Relaxed structures from a DFT study of Be on Si's site in SiO2 (P3221)

They can include metastable forms, forms that only their symmetry keeps from distorting, and reference structures, such as a clean host or a free molecule. Many lattices were held, and may come from another functional. Learned potentials proposed many of the starting structures, and made any amorphous part.

A supercell with the defect (1 Be, 96 O and 47 Si atoms, charge -1, net moment 1 μB), relaxed in HSE06:
144
Lattice="-12.2981 4.2602 0 -2.4596 -12.7805 0 7.3788 4.2602 10.8321" pbc="T T T"
Si -8.549 -6.272 0.04
Si -3.62 -6.283 0.011
Si -6.073 -1.998 0.004
O -11.919 -6.08 0.595
O -7.047 -6.06 0.603
O -2.154 -6.043 0.633
O -9.516 -1.778 0.634
O -4.615 -1.749 0.638
O -7.092 2.523 0.633
O -4.721 -10.164 0.677
O -12.008 2.508 0.675
O -2.219 -10.841 0.952
O -2.161 -2.54 1.122
O -4.664 1.725 1.14
O -9.534 1.776 1.131
O -4.604 -6.763 1.197
O -11.977 -2.477 1.158
O -7.066 -2.49 1.176
O -9.461 -6.747 1.27
Si -3.615 -10.681 1.728
Si -11.002 -6.515 1.775
Si -6.076 -6.52 1.806
Si -1.137 -6.512 1.796
Si -8.531 -2.271 1.812
Si -3.596 -2.248 1.785
Si -10.97 2.02 1.808
Si -6.106 2.006 1.796
O -6.636 0.632 2.445
O -1.624 0.689 2.384
O -11.429 -7.909 2.511
O -6.592 -7.882 2.49
O -1.626 -7.867 2.497
O -9.047 -3.647 2.459
O -4.132 -3.607 2.458
O -11.46 0.628 2.457
O -3.535 -9.622 2.946
O -6.021 -5.366 2.936
O -1.075 -5.358 2.926
O -3.477 -1.102 2.912
O -10.934 -5.407 2.984
O -8.477 -1.149 2.972
O 1.416 -1.131 2.974
O -6.001 3.115 2.962
Si -2.543 0.046 3.547
Si -7.536 -8.528 3.628
Si -2.589 -8.509 3.609
Si -9.991 -4.281 3.611
Si -5.077 -4.245 3.6
Si -0.123 -4.248 3.595
Si -7.547 -0.003 3.614
Si -9.934 4.26 3.629
O -3.544 -7.377 4.242
O -1.049 -3.096 4.23
O -3.505 1.145 4.226
O -8.478 -7.412 4.297
O -10.898 -3.124 4.279
O -6.009 -3.11 4.254
O -8.49 1.122 4.272
O 1.402 1.128 4.27
O -4.143 -4.882 4.749
O -1.604 -0.582 4.7
O -1.686 -9.151 4.783
O -9.039 -4.889 4.769
O 0.785 -4.888 4.766
O -6.592 -0.613 4.762
O -9.047 3.615 4.824
O -4.154 3.609 4.788
Si -8.534 -6.265 5.43
Si -3.619 -6.258 5.398
Si 1.31 -6.26 5.429
Si -6.081 -1.994 5.42
Si -1.137 -1.966 5.379
Si -3.627 2.226 5.419
Si 1.302 2.25 5.42
Si -8.554 2.219 5.454
O -2.157 -6.022 6.028
O -7.074 -6.029 6.06
O -9.551 -1.735 6.103
O -4.632 -1.749 6.066
O 0.303 -1.731 6.059
O -7.108 2.4 6.134
O -2.187 2.472 6.093
O 2.745 2.501 6.09
O -2.165 -2.458 6.512
O -4.614 -6.775 6.552
O 0.291 -6.749 6.583
O -7.103 -2.494 6.556
O 2.723 -2.548 6.595
O -4.642 1.685 6.555
O 0.287 1.746 6.571
O -7.083 6.038 6.598
Si -6.056 -6.511 7.222
Si -1.174 -6.514 7.207
Si -8.532 -2.257 7.249
Si -3.611 -2.277 7.207
Si 1.276 -2.257 7.232
Si -1.159 1.982 7.236
Si 3.759 2.009 7.243
Si -6.065 1.93 7.274
O -4.072 -3.694 7.798
O -4.108 4.872 7.847
O -1.679 -7.9 7.855
O 3.234 -7.91 7.858
O 0.712 -3.617 7.876
O -1.65 0.604 7.9
O 3.257 0.624 7.895
O -6.542 0.575 8.006
O -5.972 -5.403 8.369
O -1.143 -5.39 8.362
O 3.831 -5.414 8.418
O -3.513 -1.159 8.364
O 1.375 -1.133 8.384
O -5.962 3.103 8.378
O -1.081 3.116 8.382
O 3.819 3.131 8.401
Si 2.315 -8.516 9.034
Si -5.079 -4.187 8.999
Si -0.229 -4.246 9.027
Si -2.604 -0.03 9.047
Si 2.314 -0.007 9.043
Si -5.03 4.253 9.013
Si -0.149 4.262 9.021
Si -7.535 -0.053 9.133
O -5.978 -3.03 9.533
O 1.391 -7.368 9.68
O -1.159 -3.117 9.687
O 3.789 -3.137 9.679
O -3.539 1.131 9.662
O 1.374 1.131 9.688
O -5.963 5.395 9.66
O -1.079 5.398 9.668
O -4.126 -4.864 10.139
O 0.696 -4.886 10.179
O -1.671 -0.623 10.221
O 3.24 -0.635 10.205
O -4.093 3.637 10.173
O 0.791 3.636 10.176
O 5.699 3.625 10.187
O -6.644 -0.616 10.369
Be -5.903 -2.034 10.726
Si 1.252 -6.246 10.829
Si -3.595 2.249 10.821
Si 6.24 2.251 10.822
Si -1.165 6.555 10.796
